Relaxed structures from a DFT study of a Si dangling bond (backed by two C and one N) near the interface of nitrided SiO2 on 4H-SiC(11-20)

They can include metastable forms and reference structures, such as a clean host or a free molecule. Learned potentials proposed many of the starting structures, and made any amorphous part.

A reaction's end (C68H7N13O60Si107), relaxed in r2SCAN:
255
Lattice="10.6618 0 0 0 10.0772 0 0.2082 1.0451 27.3764" pbc="T T T"
Si 2.635 0.176 0.594
C 2.725 2.136 0.556
Si 0.949 2.886 0.629
Si 8.016 0.404 0.726
Si 9.951 5.391 0.678
Si 6.198 7.82 0.707
C 6.303 9.694 0.698
Si 6.269 2.858 0.776
N 0.876 4.649 0.847
Si 4.589 5.291 0.772
Si 0.934 7.847 0.767
N 1.005 9.61 0.847
N 7.854 2.155 0.903
N 6.213 4.611 0.892
N 4.624 7.043 0.902
N 10.009 7.142 0.895
C 0.042 2.133 2.126
C 8.935 4.673 2.119
C 7.205 7.177 2.148
C 3.619 9.664 2.123
Si 0.075 0.244 2.166
Si 5.376 0.268 2.196
C 5.348 2.152 2.239
Si 3.583 2.75 2.196
Si 8.912 2.782 2.17
C 3.583 4.647 2.214
Si 1.82 5.278 2.197
Si 7.165 5.289 2.193
C 1.874 7.159 2.215
Si 3.646 7.758 2.203
Si 8.979 7.804 2.177
C 8.962 9.705 2.156
Si 2.72 0.224 3.706
Si 8.07 0.254 3.732
C 2.695 2.123 3.721
C 8.064 2.156 3.745
Si 0.919 2.757 3.716
C 0.935 4.65 3.742
Si 9.822 5.288 3.721
C 9.831 7.189 3.746
Si 0.958 7.799 3.749
Si 6.298 7.804 3.728
C 0.939 9.692 3.736
C 6.286 9.696 3.725
Si 6.272 2.772 3.757
C 6.285 4.666 3.754
Si 4.495 5.28 3.756
C 4.517 7.181 3.761
Si 0.061 0.245 5.278
Si 5.395 0.245 5.269
C 0.051 2.139 5.268
C 5.382 2.14 5.282
Si 3.601 2.756 5.269
Si 8.94 2.767 5.284
C 3.605 4.646 5.285
C 8.94 4.657 5.269
Si 1.827 5.278 5.279
Si 7.165 5.289 5.286
C 1.842 7.176 5.283
C 7.176 7.183 5.272
Si 3.621 7.802 5.286
Si 8.95 7.806 5.282
C 3.615 9.691 5.26
C 8.946 9.694 5.275
C 2.717 2.138 6.814
C 8.049 2.143 6.823
Si 0.941 2.762 6.809
Si 6.271 2.767 6.816
C 0.943 4.651 6.817
C 6.275 4.656 6.823
Si 4.497 5.282 6.821
Si 9.831 5.286 6.812
C 4.505 7.179 6.824
C 9.837 7.18 6.817
Si 0.952 7.802 6.816
Si 6.281 7.805 6.81
C 0.948 9.691 6.822
C 6.278 9.693 6.811
Si 2.724 10.322 6.81
Si 8.056 10.326 6.815
C 5.382 2.143 8.345
C 10.716 2.138 8.348
C 1.841 7.178 8.348
C 7.172 7.181 8.344
Si 5.39 10.326 8.348
Si 3.606 2.764 8.357
Si 8.939 2.763 8.362
C 3.608 4.653 8.357
C 8.94 4.652 8.353
Si 1.832 5.283 8.353
Si 7.166 5.288 8.357
Si 3.616 7.804 8.36
Si 8.948 7.803 8.352
C 3.612 9.693 8.355
C 8.946 9.693 8.356
Si 10.722 10.322 8.365
C 2.714 2.139 9.903
C 8.045 2.142 9.904
Si 0.934 2.758 9.891
Si 6.269 2.769 9.877
C 0.94 4.648 9.889
C 6.276 4.658 9.896
Si 4.501 5.285 9.892
Si 9.825 5.28 9.894
C 4.512 7.182 9.899
C 9.841 7.176 9.885
Si 0.958 7.799 9.885
Si 6.288 7.805 9.882
C 0.95 9.689 9.917
C 6.281 9.693 9.883
Si 2.727 10.321 9.905
Si 8.058 10.325 9.896
C 10.702 2.133 11.421
C 5.39 2.155 11.401
Si 3.598 2.766 11.445
C 8.925 4.646 11.441
C 3.623 4.66 11.43
Si 1.837 5.272 11.42
Si 7.152 5.291 11.44
C 1.853 7.179 11.407
C 7.179 7.188 11.413
Si 3.635 7.803 11.444
Si 8.966 7.806 11.42
C 8.94 9.698 11.44
Si 5.404 10.331 11.419
Si 8.921 2.751 11.457
C 3.617 9.7 11.454
Si 10.719 10.314 11.467
Si 9.847 5.293 12.95
C 2.653 2.143 13.018
C 8.027 2.134 13.05
Si 0.889 2.726 12.982
Si 6.251 2.773 12.964
C 0.931 4.63 12.963
C 6.268 4.665 13.03
Si 4.483 5.291 12.994
C 4.556 7.174 13.011
C 9.89 7.18 12.95
Si 0.997 7.792 12.962
Si 6.323 7.803 12.974
C 6.299 9.697 12.975
Si 2.706 10.335 13.001
Si 8.075 10.309 13.011
C 0.952 9.678 13.069
N 5.171 2.117 14.162
N 2.01 7.104 14.227
N 10.585 2.014 14.29
N 3.487 4.623 14.303
N 7.332 7.154 14.27
Si 3.62 2.869 14.445
Si 1.88 5.371 14.399
Si 8.943 7.83 14.431
N 9.012 9.596 14.356
Si 5.332 10.46 14.381
Si 9.012 2.788 14.538
C 9.007 4.684 14.538
Si 7.249 5.396 14.479
Si 3.586 7.81 14.476
C 3.642 9.674 14.485
Si 10.61 10.344 14.553
H 3.129 10.027 15.39
O 0.922 5.16 15.724
O 9.655 7.127 15.742
O 6.268 10.228 15.674
O 6.514 5.027 15.868
Si 9.986 5.516 15.904
O 4.166 7.262 15.895
N 8.366 2.305 16.037
O 3.149 2.521 15.992
O 0.443 9.918 16.079
H 8.335 1.32 16.253
H 5.542 2.694 16.309
H 6.278 2.712 16.291
H 8.604 2.848 16.855
O 4.161 4.675 17.126
Si 6.303 9.976 17.245
Si 5.747 5.026 17.272
Si 3.322 3.326 17.414
O 9.53 5.065 17.397
Si 4.569 7.523 17.436
O 5.052 9.049 17.615
O 7.725 9.321 17.594
Si 0.515 9.987 17.715
O 5.782 6.534 17.847
O 6.314 1.245 18.095
O 0.365 1.459 18.124
O 1.875 3.588 18.059
O 6.401 3.972 18.313
O 1.932 9.453 18.285
O 3.327 7.296 18.444
O 4.175 2.537 18.557
O 10.043 9.169 18.553
Si 5.776 2.562 18.825
Si 0.923 2.68 19.004
Si 9.858 5.048 18.982
Si 8.494 9.304 19.018
O 0.417 6.066 19.31
Si 2.715 8.495 19.339
O 10.294 3.556 19.427
O 7.868 8.048 19.818
O 8.596 5.515 19.891
O 8.254 10.616 19.955
O 3.949 9.256 20.05
O 1.781 2.182 20.274
O 6.276 2.398 20.343
O 1.757 7.926 20.516
Si 0.64 6.795 20.747
Si 8.411 6.876 20.775
Si 7.189 1.219 20.99
O 9.88 7.403 21.242
O 6.132 10.14 21.445
Si 4.55 9.759 21.459
Si 2.337 1.832 21.735
O 3.723 1.022 21.788
O 1.022 5.704 21.887
O 7.447 6.618 22.035
O 8.058 1.938 22.16
O 1.167 0.973 22.467
O 4.295 8.583 22.539
O 2.66 3.155 22.619
O 9.68 4.105 22.643
O 7.002 4.211 22.954
Si 8.326 3.27 23.054
Si 0.177 5.147 23.158
Si 6.833 5.789 23.299
O 5.298 6.304 23.563
Si 4.939 7.884 23.841
O 10.175 6.357 23.97
O 6.393 8.536 24.051
Si 1.024 10.842 24.064
Si 2.323 3.388 24.185
O 1.212 4.542 24.232
O 10.138 10.717 24.439
O 1.917 9.588 24.514
O 8.596 2.795 24.587
O 7.686 5.986 24.672
O 1.652 2.058 24.814
O 8.888 8.261 25.039
O 7.564 10.528 25.014
O 3.608 3.746 25.081
Si 9.096 6.66 25.112
O 4.012 8.224 25.137
Si 8.901 1.333 25.198
Si 7.433 8.938 25.192
Si 2.852 9.176 25.766
Si 4.046 3.997 26.612
O 9.537 6.127 26.576
O 6.909 8.402 26.618
O 3.394 10.495 26.609
O 9.177 1.311 26.784
O 5.599 3.478 26.823
H 0.413 3.621 26.771
O 4.115 5.625 26.838
O 1.886 8.373 26.788
H 5.974 11.086 27.183

A reaction's end (C68H7N13O60Si107), relaxed in r2SCAN:
255
Lattice="10.6618 0 0 0 10.0772 0 0.2082 1.0451 27.3764" pbc="T T T"
Si 2.631 0.185 0.603
C 2.72 2.148 0.581
Si 0.945 2.898 0.644
Si 8.011 0.415 0.731
Si 9.946 5.403 0.683
Si 6.194 7.833 0.713
C 6.297 9.706 0.704
Si 6.268 2.872 0.792
Si 4.588 5.309 0.793
Si 0.928 7.86 0.772
N 7.852 2.167 0.91
N 6.211 4.625 0.906
N 0.872 4.661 0.856
N 4.62 7.059 0.915
N 10.003 7.153 0.901
N 1 9.623 0.854
C 0.036 2.145 2.137
C 8.931 4.685 2.127
C 3.613 9.677 2.133
Si 0.07 0.257 2.174
Si 5.37 0.281 2.203
Si 3.579 2.762 2.215
Si 8.908 2.794 2.178
C 3.579 4.66 2.23
Si 1.815 5.291 2.206
Si 7.163 5.303 2.204
C 1.869 7.172 2.22
C 7.2 7.19 2.156
Si 3.64 7.772 2.213
Si 8.974 7.817 2.183
C 8.957 9.718 2.161
C 5.344 2.164 2.251
Si 2.713 0.237 3.715
Si 8.063 0.266 3.736
C 2.688 2.136 3.735
Si 0.913 2.77 3.726
Si 9.817 5.301 3.728
Si 6.292 7.817 3.736
C 0.933 9.705 3.743
C 6.28 9.709 3.732
C 8.058 2.169 3.75
Si 6.266 2.785 3.767
C 0.93 4.663 3.75
C 6.28 4.679 3.764
Si 4.489 5.293 3.769
C 4.511 7.194 3.771
C 9.825 7.202 3.751
Si 0.952 7.812 3.756
Si 0.054 0.257 5.285
Si 5.387 0.257 5.275
C 0.043 2.151 5.277
C 5.374 2.152 5.291
Si 3.593 2.769 5.28
Si 8.932 2.78 5.287
C 3.598 4.659 5.295
C 8.933 4.669 5.273
Si 1.821 5.291 5.287
Si 7.158 5.302 5.293
C 1.835 7.189 5.29
C 7.169 7.196 5.279
Si 3.614 7.815 5.295
Si 8.943 7.818 5.286
C 3.607 9.704 5.269
C 8.939 9.706 5.279
Si 8.047 0.261 6.817
C 2.708 2.151 6.823
C 8.04 2.155 6.821
Si 0.933 2.775 6.817
Si 6.262 2.779 6.824
C 0.934 4.663 6.824
C 6.267 4.668 6.828
Si 4.489 5.295 6.829
Si 9.823 5.299 6.815
C 4.497 7.191 6.832
C 9.829 7.192 6.821
Si 0.943 7.815 6.823
Si 6.273 7.817 6.816
C 0.94 9.703 6.829
C 6.27 9.705 6.815
Si 2.715 10.334 6.818
C 7.163 7.193 8.35
C 5.37 2.154 8.353
C 10.705 2.151 8.356
Si 3.595 2.776 8.366
Si 8.928 2.776 8.356
C 3.599 4.665 8.363
C 8.931 4.665 8.353
Si 1.823 5.295 8.358
Si 7.157 5.3 8.36
C 1.832 7.19 8.355
Si 3.607 7.816 8.368
Si 8.939 7.815 8.354
C 3.602 9.706 8.363
C 8.936 9.704 8.357
Si 5.379 10.338 8.352
Si 10.712 10.334 8.372
C 2.702 2.151 9.912
C 8.033 2.152 9.887
Si 0.924 2.771 9.9
Si 6.255 2.779 9.886
C 0.931 4.66 9.893
C 6.265 4.668 9.895
Si 4.49 5.298 9.897
Si 9.817 5.294 9.892
C 4.501 7.195 9.907
C 9.832 7.188 9.886
Si 0.948 7.812 9.891
Si 6.278 7.818 9.886
C 0.939 9.701 9.924
C 6.269 9.706 9.884
Si 2.715 10.332 9.912
Si 8.048 10.336 9.894
C 10.695 2.146 11.435
C 5.365 2.163 11.415
Si 8.91 2.764 11.428
C 3.61 4.673 11.433
C 8.917 4.66 11.434
Si 1.825 5.285 11.424
Si 7.143 5.303 11.432
C 1.839 7.193 11.415
C 7.168 7.2 11.417
Si 8.956 7.817 11.421
C 8.933 9.706 11.436
Si 5.388 10.339 11.418
Si 3.578 2.78 11.455
Si 3.621 7.815 11.453
C 3.601 9.712 11.462
Si 10.71 10.326 11.478
Si 9.841 5.306 12.943
C 8.002 2.142 12.97
C 2.653 2.156 13.043
Si 0.876 2.739 13.008
Si 6.235 2.784 12.964
C 0.924 4.642 12.966
C 6.257 4.675 13.011
Si 4.473 5.305 12.994
C 4.543 7.187 13.021
C 9.877 7.191 12.953
Si 0.983 7.809 12.972
Si 6.308 7.813 12.978
C 6.285 9.709 12.962
Si 2.696 10.347 13.017
Si 8.062 10.314 12.999
C 0.937 9.698 13.088
N 1.997 7.119 14.233
N 10.54 2.032 14.323
N 5.217 2.155 14.253
N 3.482 4.638 14.305
N 7.31 7.151 14.279
N 8.995 9.597 14.349
Si 8.949 2.795 14.447
Si 1.873 5.384 14.4
Si 8.925 7.834 14.437
Si 5.341 10.467 14.387
Si 3.634 2.887 14.467
C 8.997 4.69 14.522
Si 7.242 5.39 14.453
Si 3.574 7.823 14.493
C 3.643 9.691 14.497
Si 10.578 10.356 14.582
H 3.133 10.047 15.402
H 8.194 2.284 15.579
O 6.323 10.135 15.618
O 0.912 5.16 15.719
O 9.634 7.119 15.744
O 6.513 4.89 15.809
Si 9.975 5.509 15.907
O 4.126 7.262 15.917
O 3.126 2.54 15.997
O 0.439 9.958 16.099
O 4.19 4.68 17.086
H 9.644 2.459 17.159
Si 5.776 5.006 17.22
Si 6.315 9.946 17.196
H 8.06 2.229 17.334
Si 3.321 3.363 17.398
O 9.556 5.054 17.409
Si 4.612 7.506 17.439
N 8.959 1.866 17.605
O 5.042 9.05 17.597
O 7.667 9.236 17.639
O 5.869 6.526 17.745
Si 0.56 9.966 17.736
O 6.237 1.306 17.879
O 1.908 3.701 18.076
O 6.397 3.916 18.237
O 1.918 9.203 18.199
O 0.771 1.396 18.257
O 4.141 2.55 18.546
O 3.473 7.214 18.548
H 9.048 2.042 18.595
O 10.05 9.223 18.585
Si 5.74 2.532 18.77
Si 9.899 5.015 18.991
Si 8.493 9.292 19.017
Si 1.081 2.73 19.073
O 0.445 6.047 19.323
Si 2.739 8.416 19.348
O 10.385 3.533 19.452
O 7.924 8.014 19.833
O 8.636 5.467 19.913
O 8.203 10.577 19.98
O 3.888 9.314 20.057
O 6.238 2.32 20.277
O 1.939 2.359 20.372
O 1.807 7.858 20.553
Si 0.669 6.747 20.773
Si 8.447 6.839 20.789
Si 7.145 1.181 21.001
O 9.914 7.359 21.273
Si 4.519 9.74 21.479
O 6.105 10.101 21.468
Si 2.407 1.888 21.819
O 3.747 1.012 21.887
O 1.031 5.642 21.908
O 7.462 6.593 22.04
O 8.005 1.938 22.152
O 1.182 1.052 22.491
O 4.271 8.536 22.529
O 9.652 4.089 22.646
O 2.745 3.182 22.721
O 6.973 4.201 22.96
Si 8.295 3.259 23.055
Si 10.818 5.119 23.172
Si 6.827 5.781 23.305
O 5.293 6.294 23.571
Si 4.924 7.87 23.845
O 10.162 6.345 23.969
O 6.374 8.532 24.055
Si 1.025 10.866 24.082
Si 2.314 3.399 24.257
O 1.162 4.511 24.27
O 10.136 10.727 24.439
O 1.916 9.601 24.511
O 8.571 2.785 24.586
O 7.678 5.973 24.68
O 1.654 2.057 24.873
O 8.873 8.252 25.035
O 7.558 10.519 25.012
O 3.592 3.783 25.136
Si 9.087 6.653 25.114
O 3.998 8.225 25.14
Si 8.89 1.329 25.2
Si 7.42 8.931 25.192
Si 2.845 9.185 25.768
O 9.534 6.134 26.582
O 6.901 8.408 26.625
O 3.39 10.5 26.619
Si 4.044 4.019 26.656
O 9.166 1.316 26.785
O 5.595 3.494 26.843
H 0.413 3.629 26.785
O 1.873 8.387 26.789
O 4.11 5.647 26.864
H 5.968 11.099 27.189

A reaction's end (C68H7N13O60Si107), relaxed in r2SCAN:
255
Lattice="10.6618 0 0 0 10.0772 0 0.2082 1.0451 27.3764" pbc="T T T"
Si 2.632 0.181 0.599
C 2.722 2.141 0.563
Si 0.947 2.891 0.635
Si 8.013 0.408 0.729
Si 9.948 5.396 0.682
Si 6.195 7.825 0.713
C 6.3 9.698 0.703
Si 6.267 2.863 0.781
Si 4.587 5.297 0.778
Si 0.93 7.854 0.771
N 7.852 2.16 0.907
N 6.211 4.616 0.897
N 0.874 4.654 0.851
N 4.621 7.048 0.908
N 10.006 7.147 0.9
N 1.002 9.617 0.851
C 0.04 2.138 2.132
C 8.933 4.677 2.124
C 3.617 9.669 2.128
Si 0.073 0.25 2.171
Si 5.374 0.273 2.201
C 5.347 2.157 2.245
Si 3.582 2.755 2.203
Si 8.911 2.787 2.174
C 3.582 4.652 2.22
Si 1.818 5.284 2.201
Si 7.164 5.294 2.198
C 1.872 7.165 2.217
C 7.203 7.181 2.153
Si 3.643 7.763 2.208
Si 8.977 7.809 2.182
C 8.96 9.71 2.159
Si 2.719 0.229 3.711
Si 8.069 0.258 3.735
C 2.694 2.128 3.727
C 8.064 2.161 3.749
Si 0.918 2.762 3.721
C 0.935 4.655 3.747
Si 9.821 5.293 3.726
C 9.83 7.194 3.75
Si 6.297 7.809 3.734
C 0.938 9.697 3.74
C 6.285 9.701 3.729
Si 6.271 2.777 3.763
C 6.285 4.671 3.759
Si 4.494 5.285 3.762
C 4.516 7.185 3.766
Si 0.957 7.804 3.753
Si 0.061 0.249 5.283
Si 5.395 0.249 5.273
C 0.051 2.143 5.274
C 5.382 2.144 5.289
Si 3.601 2.761 5.275
Si 8.939 2.771 5.287
C 3.605 4.651 5.29
C 8.94 4.661 5.273
Si 1.827 5.283 5.284
Si 7.165 5.293 5.29
C 1.842 7.18 5.287
C 7.175 7.187 5.277
Si 3.62 7.807 5.291
Si 8.95 7.81 5.286
C 3.615 9.695 5.265
C 8.946 9.699 5.278
C 2.719 2.142 6.819
C 8.05 2.147 6.825
Si 0.942 2.766 6.814
Si 6.272 2.77 6.823
C 0.943 4.655 6.822
C 6.276 4.66 6.827
Si 4.498 5.286 6.825
Si 9.832 5.29 6.816
C 4.505 7.183 6.829
C 9.838 7.184 6.821
Si 0.952 7.806 6.821
Si 6.282 7.809 6.814
C 0.949 9.695 6.826
C 6.279 9.697 6.814
Si 2.724 10.326 6.814
Si 8.057 10.329 6.818
C 7.173 7.184 8.348
C 5.384 2.146 8.355
C 10.717 2.142 8.354
Si 3.608 2.768 8.363
Si 8.94 2.767 8.363
C 3.61 4.657 8.361
C 8.942 4.656 8.356
Si 1.833 5.287 8.357
Si 7.167 5.291 8.361
C 1.842 7.182 8.352
Si 3.618 7.807 8.365
Si 8.95 7.806 8.356
C 3.614 9.697 8.358
C 8.948 9.696 8.358
Si 5.391 10.329 8.351
Si 10.724 10.326 8.37
C 2.718 2.143 9.91
C 8.048 2.144 9.902
Si 0.938 2.761 9.896
Si 6.272 2.771 9.891
C 0.943 4.651 9.893
C 6.278 4.66 9.899
Si 4.503 5.289 9.896
Si 9.828 5.284 9.897
C 4.514 7.186 9.904
C 9.843 7.179 9.888
Si 0.96 7.803 9.889
Si 6.291 7.809 9.886
C 0.952 9.692 9.921
C 6.283 9.697 9.882
Si 2.729 10.324 9.907
Si 8.061 10.328 9.898
C 10.712 2.136 11.429
C 5.39 2.156 11.424
C 8.93 4.65 11.443
C 3.625 4.664 11.433
Si 1.838 5.275 11.425
Si 7.156 5.293 11.44
C 1.854 7.182 11.411
C 7.181 7.19 11.418
Si 3.635 7.806 11.449
Si 8.969 7.808 11.425
C 8.946 9.699 11.441
Si 5.406 10.332 11.416
Si 3.601 2.772 11.452
Si 8.927 2.754 11.452
C 3.618 9.702 11.454
Si 10.723 10.317 11.473
C 2.675 2.148 13.031
C 8.037 2.138 13.027
Si 0.9 2.727 12.995
Si 6.265 2.774 12.982
C 0.935 4.631 12.969
C 6.271 4.667 13.024
Si 4.486 5.294 12.997
Si 9.848 5.293 12.956
C 4.558 7.178 13.021
C 9.891 7.18 12.957
Si 0.998 7.794 12.967
Si 6.325 7.805 12.98
C 6.302 9.702 12.959
Si 2.71 10.34 13.001
Si 8.081 10.312 13.009
C 0.956 9.681 13.077
N 2.011 7.107 14.231
N 10.584 2.011 14.297
N 5.234 2.141 14.26
N 3.496 4.625 14.308
N 7.328 7.147 14.282
Si 1.884 5.371 14.404
Si 8.944 7.823 14.442
N 9.017 9.59 14.357
Si 5.345 10.454 14.376
Si 9.016 2.788 14.525
Si 3.649 2.872 14.463
C 9.005 4.682 14.545
Si 7.248 5.388 14.471
Si 3.582 7.822 14.482
C 3.647 9.688 14.48
Si 10.612 10.344 14.564
H 3.137 10.048 15.384
O 6.301 10.072 15.613
O 0.927 5.155 15.725
O 6.482 4.938 15.833
O 9.65 7.113 15.753
Si 9.99 5.499 15.927
O 4.136 7.303 15.921
N 8.435 2.273 16.028
O 3.148 2.506 15.989
O 0.431 9.949 16.102
H 8.325 1.28 16.168
H 7.646 2.763 16.42
O 4.129 4.679 17.093
Si 5.707 5.042 17.232
Si 6.301 9.98 17.198
Si 3.308 3.323 17.398
O 9.573 5.063 17.433
Si 4.564 7.559 17.455
O 7.711 9.359 17.618
O 5.056 9.082 17.654
Si 0.505 10.009 17.74
O 6.266 1.377 17.799
O 5.782 6.548 17.796
O 1.872 3.591 18.046
O 0.366 1.468 18.199
H 8.544 2.566 18.238
O 6.345 3.972 18.254
O 1.926 9.454 18.287
O 4.149 2.535 18.546
O 3.354 7.323 18.499
O 10.036 9.168 18.56
Si 5.754 2.551 18.755
Si 0.976 2.688 19.046
H 8.466 2.66 18.963
Si 9.913 5.063 19.012
Si 8.488 9.268 19.028
O 0.418 6.157 19.309
Si 2.71 8.53 19.368
O 10.452 3.641 19.561
O 7.86 7.981 19.774
O 8.635 5.481 19.932
O 8.222 10.537 20.005
O 3.925 9.324 20.078
O 1.879 2.155 20.272
O 6.246 2.293 20.255
O 1.754 7.976 20.555
Si 0.63 6.845 20.764
Si 8.412 6.856 20.782
Si 7.166 1.181 21.002
O 9.861 7.437 21.26
Si 4.534 9.756 21.508
O 6.118 10.122 21.51
Si 2.358 1.838 21.764
O 3.731 1.015 21.902
O 1.006 5.732 21.888
O 7.435 6.616 22.037
O 8.031 1.962 22.131
O 1.154 1.001 22.47
O 4.275 8.542 22.543
O 2.658 3.176 22.63
O 9.671 4.114 22.651
Si 8.316 3.276 23.046
O 6.989 4.212 22.951
Si 10.83 5.161 23.157
Si 6.825 5.788 23.306
O 5.289 6.29 23.581
Si 4.924 7.867 23.855
O 10.166 6.368 23.972
O 6.375 8.528 24.06
Si 1.015 10.857 24.067
Si 2.313 3.404 24.195
O 1.205 4.561 24.233
O 10.13 10.717 24.44
O 1.915 9.606 24.513
O 8.58 2.788 24.575
O 7.682 5.981 24.676
O 1.636 2.075 24.82
O 8.874 8.262 25.043
O 7.551 10.525 25.009
O 3.598 3.755 25.091
Si 9.088 6.663 25.117
O 3.997 8.222 25.147
Si 8.888 1.331 25.195
Si 7.419 8.936 25.195
Si 2.843 9.185 25.768
Si 4.043 4.003 26.621
O 9.533 6.132 26.581
O 6.901 8.405 26.624
O 3.389 10.501 26.614
O 9.164 1.314 26.781
O 5.596 3.484 26.829
H 0.413 3.626 26.776
O 4.112 5.631 26.845
O 1.873 8.383 26.788
H 5.97 11.091 27.189
